Relaxed surfaces of ScDy3V4O16 (P-4m2)

Miller indices refer to the conventional cell with roughly a = 7.0 Å, c = 6.2 Å. A slab's termination, or an adsorbate's site, needn't be the most stable one. Unless it was free, the lattice is the bulk crystal's, which may come from another functional.

A (100) slab (6 Dy, 32 O, 2 Sc and 8 V atoms), relaxed in PBEsol with the first 20 atoms held:
48
Lattice="6.1865 0 0 0 7.0321 0 0 0 28.5387" pbc="T T F"
V 1.509 0 12.485
Dy 4.619 0 12.485
O 2.609 1.299 12.485
O 5.097 2.21 12.485
V 0 3.516 12.485
Dy 3.093 3.516 12.485
O 5.097 4.822 12.485
O 2.609 5.733 12.485
O 0.455 0 13.837
O 1.089 3.516 13.791
O 4.216 0 14.717
O 3.578 3.516 14.702
Sc 0 0 16.001
V 3.093 0 16.001
O 1.971 1.284 16.001
O 5.732 2.164 16.001
Dy 1.568 3.516 16.001
V 4.678 3.516 16.001
O 5.732 4.868 16.001
O 1.971 5.748 16.001
O 3.521 3.516 7.704
O 4.376 0 7.757
O 1.987 1.293 8.815
O 1.987 5.739 8.815
V 3.112 0 8.869
O 5.765 2.176 8.901
V 4.652 3.516 8.916
O 5.765 4.856 8.901
Dy 1.595 3.516 9.014
Sc 6.018 0 9.11
O 4.181 0 10.256
O 3.576 3.516 10.27
O 0.43 0 11.149
O 1.099 3.516 11.182
O 4.241 0 17.27
O 3.572 3.516 17.304
O 0.482 0 18.085
O 1.068 3.516 18.244
Dy 4.686 0 19.418
V 1.544 0 19.467
O 2.683 1.294 19.549
Dy 3.109 3.516 19.479
O 2.683 5.738 19.549
V 0.06 3.516 19.644
O 5.099 2.218 19.705
O 5.099 4.814 19.705
O 0.427 0 20.688
O 1.234 3.516 20.822

A (101) slab (9 Dy, 48 O, 3 Sc and 12 V atoms), relaxed in PBEsol with the first 24 atoms held:
72
Lattice="7.0321 0 0 0 9.366 0 0 0 28.1293" pbc="T T F"
Dy 0 4.497 12.315
Dy 3.516 9.208 12.347
O 1.284 0.108 12.649
O 5.748 0.108 12.649
O 2.21 4.813 12.674
O 4.822 4.813 12.674
O 0 6.848 12.941
O 3.516 2.145 12.998
O 3.516 7.233 13.447
V 0 0.85 13.492
O 0 2.555 13.487
V 3.516 5.533 13.492
V 0 6.529 14.625
O 3.516 0.194 14.714
V 3.516 1.896 14.682
O 0 4.818 14.726
O 0 0.627 15.183
O 3.516 5.271 15.172
O 2.164 2.592 15.473
O 4.868 2.592 15.473
O 1.299 7.256 15.451
O 5.733 7.256 15.451
Sc 0 2.893 15.814
Dy 3.516 7.576 15.814
O 2.143 0.812 7.843
O 4.89 0.812 7.843
O 1.366 5.478 7.907
O 5.666 5.478 7.907
Dy 0 0.405 8.013
Dy 3.516 5.151 8.006
O 3.516 7.372 8.437
O 0 2.598 8.489
V 3.516 1.373 8.663
O 3.516 3.113 8.715
V 0 6.051 8.732
O 0 7.772 8.744
V 0 2.368 10.131
O 3.516 5.44 10.142
V 3.516 7.185 10.089
O 0 0.615 10.185
O 3.516 1.091 10.37
O 0 5.832 10.45
O 1.312 3.132 10.893
O 5.72 3.132 10.893
O 2.147 7.865 10.865
O 4.885 7.865 10.865
Dy 3.516 3.417 11.157
Sc 0 8.082 11.207
Dy 3.516 3.984 16.996
Dy 0 8.661 16.951
O 1.293 4.113 17.261
O 5.739 4.113 17.261
O 2.204 8.871 17.307
O 4.828 8.871 17.307
O 0 1.604 17.707
O 3.516 6.259 17.732
O 0 6.614 17.938
O 3.516 1.985 18.037
V 3.516 0.238 18.105
V 0 4.869 18.056
V 0 1.283 19.412
V 3.516 6.082 19.448
O 0 8.892 19.393
O 3.516 4.339 19.483
O 0 4.8 19.721
O 3.516 0.053 19.753
Sc 0 6.922 19.91
O 2.07 6.671 20.148
O 4.963 6.671 20.148
O 1.364 1.876 20.217
O 5.668 1.876 20.217
Dy 3.516 2.28 20.171

A (210) slab (12 Dy, 64 O, 4 Sc and 16 V atoms), relaxed in PBEsol with the first 52 atoms held:
96
Lattice="6.1865 0 0 0 15.7242 0 0 0 30.2771" pbc="T T F"
V 1.509 4.717 11.964
Dy 4.619 4.717 11.964
Sc 0 12.579 11.964
V 3.093 12.579 11.964
O 1.089 0.988 12.368
O 3.578 8.854 12.374
O 2.609 3.555 12.545
O 1.971 11.431 12.538
O 5.732 10.643 12.932
O 5.097 2.74 12.952
O 4.216 13.154 13.112
O 0.455 5.322 13.173
V 0 1.572 13.536
Dy 3.093 1.572 13.536
Dy 1.568 9.435 13.536
V 4.678 9.435 13.536
O 0.455 13.547 13.9
O 4.216 5.715 13.96
O 5.097 0.404 14.12
O 5.732 8.226 14.141
O 1.971 7.438 14.534
O 2.609 15.314 14.528
O 1.089 2.156 14.704
O 3.578 10.015 14.698
Sc 0 6.29 15.108
V 3.093 6.29 15.108
V 1.509 14.152 15.108
Dy 4.619 14.152 15.108
O 3.578 2.564 15.519
O 1.089 10.423 15.513
O 1.971 5.141 15.683
O 2.609 12.99 15.689
O 5.732 4.354 16.076
O 5.097 12.175 16.097
O 4.216 6.864 16.257
O 0.455 14.756 16.317
Dy 1.568 3.145 16.681
V 4.678 3.145 16.681
V 0 11.007 16.681
Dy 3.093 11.007 16.681
O 0.455 7.258 17.044
O 4.216 15.15 17.105
O 5.732 1.936 17.285
O 5.097 9.839 17.265
O 1.971 1.149 17.679
O 2.609 9.024 17.672
O 3.578 3.726 17.843
O 1.089 11.591 17.849
Sc 0 0 18.253
V 3.093 0 18.253
V 1.509 7.862 18.253
Dy 4.619 7.862 18.253
O 4.371 2.81 7.693
O 1.532 3.756 8.268
V 3.037 3.049 8.745
Sc 5.917 3.049 9.039
O 1.26 7.467 9.191
O 3.558 14.919 9.339
O 2.499 1.597 9.366
O 5.84 1.088 9.693
O 4.967 8.883 9.651
O 4.096 3.772 9.971
V 0.017 7.9 10.256
V 4.645 15.63 10.344
Dy 3.109 7.844 10.459
Dy 1.598 15.654 10.483
O 0.413 4.047 10.827
O 5.139 6.639 10.851
O 4.276 11.997 10.924
O 5.745 14.441 10.941
O 1.845 13.585 11.259
O 2.604 5.894 11.385
O 1.074 8.577 11.479
O 3.603 0.448 11.605
O 1.054 4.161 18.684
O 3.577 11.903 18.73
O 1.963 14.564 18.79
O 2.663 6.762 18.945
O 5.681 13.904 19.247
O 0.382 8.459 19.327
O 4.216 0.629 19.369
O 5.076 5.962 19.406
Dy 1.545 12.655 19.731
Dy 3.063 4.689 19.795
V 0.027 4.772 19.929
V 4.635 12.654 19.905
O 0.489 0.884 20.135
O 5.05 3.639 20.567
O 5.865 11.694 20.562
O 2.591 2.78 20.922
O 1.177 5.316 20.99
O 3.408 13.116 20.967
Dy 4.634 1.597 21.274
V 1.538 1.474 21.42
O 2.77 0.466 21.976
O 0.309 1.83 22.526

A (110) slab (9 Dy, 48 O, 3 Sc and 12 V atoms), relaxed in PBEsol with the first 32 atoms held:
72
Lattice="6.1865 0 0 0 9.9449 0 0 0 29.6503" pbc="T T F"
O 5.732 1.53 12.035
O 3.578 3.405 11.998
O 2.609 6.54 11.998
O 0.455 8.414 12.035
O 1.089 4.049 12.642
O 5.097 5.896 12.642
O 1.971 0.908 12.658
O 4.216 9.037 12.658
Sc 0 0 13.566
V 3.093 0 13.566
V 0 4.972 13.566
Dy 3.093 4.972 13.566
O 4.216 0.908 14.474
O 5.097 4.049 14.489
O 1.089 5.896 14.489
O 1.971 9.037 14.474
O 0.455 1.53 15.096
O 2.609 3.405 15.134
O 3.578 6.54 15.134
O 5.732 8.414 15.096
V 1.509 2.486 16.052
Dy 4.619 2.486 16.052
Dy 1.568 7.459 16.052
V 4.678 7.459 16.052
O 2.609 1.568 16.971
O 0.455 3.442 17.008
O 5.732 6.503 17.008
O 3.578 8.377 16.971
O 5.097 0.923 17.615
O 4.216 4.064 17.63
O 1.971 5.881 17.63
O 1.089 9.021 17.615
O 4.945 0.748 7.554
O 1.242 9.197 7.554
O 4.494 4.341 7.705
O 1.692 5.604 7.705
V 0 0 8.426
V 3.093 4.972 8.499
Dy 3.093 0 8.646
Sc 0 4.972 8.79
O 1.063 1.014 9.383
O 5.124 8.931 9.383
O 2.162 3.91 9.48
O 4.025 6.035 9.48
O 3.596 1.513 10.19
O 5.766 3.455 10.17
O 0.42 6.49 10.17
O 2.591 8.431 10.19
Dy 1.566 2.454 11.053
V 4.674 2.482 11.09
V 1.512 7.463 11.09
Dy 4.621 7.491 11.053
V 0 0 18.536
V 3.093 4.972 18.516
Dy 3.093 0 18.589
Sc 0 4.972 18.555
O 1.968 4.038 19.402
O 4.218 5.907 19.402
O 1.086 0.94 19.462
O 5.1 9.005 19.462
O 5.693 3.565 20.071
O 0.494 6.38 20.071
O 3.587 1.513 20.206
O 2.599 8.432 20.206
Dy 1.558 2.542 20.914
Dy 4.629 7.403 20.914
V 4.648 2.588 21.09
V 1.538 7.357 21.09
O 3.421 3.366 21.947
O 2.765 6.578 21.947
O 5.881 1.882 22.01
O 0.306 8.063 22.01

A (310) slab (15 Dy, 80 O, 5 Sc and 20 V atoms), relaxed in PBEsol with the first 68 atoms held:
120
Lattice="6.1865 0 0 0 22.2374 0 0 0 30.0713" pbc="T T F"
O 4.216 10.713 12.117
O 1.089 21.824 12.097
V 1.509 3.336 12.224
Dy 4.619 3.336 12.224
Dy 1.568 14.454 12.224
V 4.678 14.454 12.224
O 4.216 18.196 12.331
O 1.089 7.084 12.351
O 2.609 2.103 12.635
O 5.732 13.172 12.651
O 5.097 1.239 12.923
O 1.971 12.337 12.93
O 3.578 7.372 13.216
O 0.455 18.474 13.166
V 0 0 13.336
Dy 3.093 0 13.336
Sc 0 11.119 13.336
V 3.093 11.119 13.336
O 0.455 3.763 13.506
O 3.578 14.865 13.456
O 1.971 9.9 13.742
O 5.097 20.998 13.749
O 5.732 9.065 14.02
O 2.609 20.134 14.037
O 4.216 4.041 14.341
O 1.089 15.153 14.321
Dy 1.568 7.783 14.448
V 4.678 7.783 14.448
V 1.509 18.902 14.448
Dy 4.619 18.902 14.448
O 1.089 0.413 14.575
O 4.216 11.525 14.554
O 5.732 6.501 14.875
O 2.609 17.67 14.859
O 5.097 16.805 15.147
O 1.971 5.666 15.154
O 3.578 0.701 15.439
O 0.455 11.803 15.389
Sc 0 4.447 15.56
V 3.093 4.447 15.56
V 0 15.566 15.56
Dy 3.093 15.566 15.56
O 3.578 8.194 15.68
O 0.455 19.329 15.73
O 1.971 3.229 15.966
O 5.097 14.327 15.973
O 5.732 2.394 16.244
O 2.609 13.463 16.261
O 1.089 8.482 16.544
O 4.216 19.608 16.565
Dy 1.568 1.112 16.672
V 4.678 1.112 16.672
V 1.509 12.231 16.672
Dy 4.619 12.231 16.672
O 4.216 4.854 16.778
O 1.089 15.979 16.799
O 2.609 10.998 17.082
O 5.732 22.067 17.099
O 5.097 10.134 17.37
O 1.971 21.232 17.377
O 0.455 5.132 17.613
O 3.578 16.267 17.663
V 0 8.895 17.783
Dy 3.093 8.895 17.783
Sc 0 20.014 17.783
V 3.093 20.014 17.783
O 3.578 1.523 17.904
O 0.455 12.658 17.954
O 4.395 2.049 7.729
O 1.55 2.869 8.451
V 3.054 2.091 8.802
O 3.62 20.422 8.883
Sc 5.928 2.074 9.1
O 2.53 0.548 9.162
O 5.876 0.047 9.46
O 1.288 6.498 9.873
O 4.432 17.392 9.958
V 4.682 21.04 9.971
O 4.097 2.613 10.137
Dy 1.641 20.994 10.101
O 5.79 19.81 10.449
O 5.013 7.803 10.606
O 1.908 18.824 10.566
O 0.415 2.832 11.007
V 0.04 6.701 11.003
V 3.172 17.716 11.019
O 3.573 14.011 11.067
Dy 3.131 6.63 11.183
Sc 6.078 17.823 11.249
O 5.135 5.364 11.333
O 3.613 21.413 11.276
O 2.142 16.422 11.396
O 5.828 15.699 11.736
O 2.614 4.573 11.807
O 1.956 18.795 18.151
O 5.034 7.709 18.314
O 5.687 18.093 18.545
O 2.636 6.825 18.591
O 1.049 1.817 18.799
Dy 4.641 5.534 18.828
Dy 1.531 16.775 18.807
V 1.499 5.566 18.927
O 1.121 9.317 18.943
V 4.622 16.76 18.972
O 4.212 20.481 18.978
O 2.644 4.355 19.395
O 5.837 15.687 19.447
O 5.063 3.496 19.754
O 0.485 20.631 19.77
Dy 3.055 2.195 19.974
V 0.018 2.254 20.114
O 0.358 5.945 20.068
O 3.388 17.017 20.097
O 5.044 1.044 20.596
O 2.586 0.147 20.832
Dy 4.63 21.162 21.003
V 1.533 21.019 21.129
O 1.166 2.652 21.239
O 2.764 19.937 21.526
O 0.303 21.204 22.277
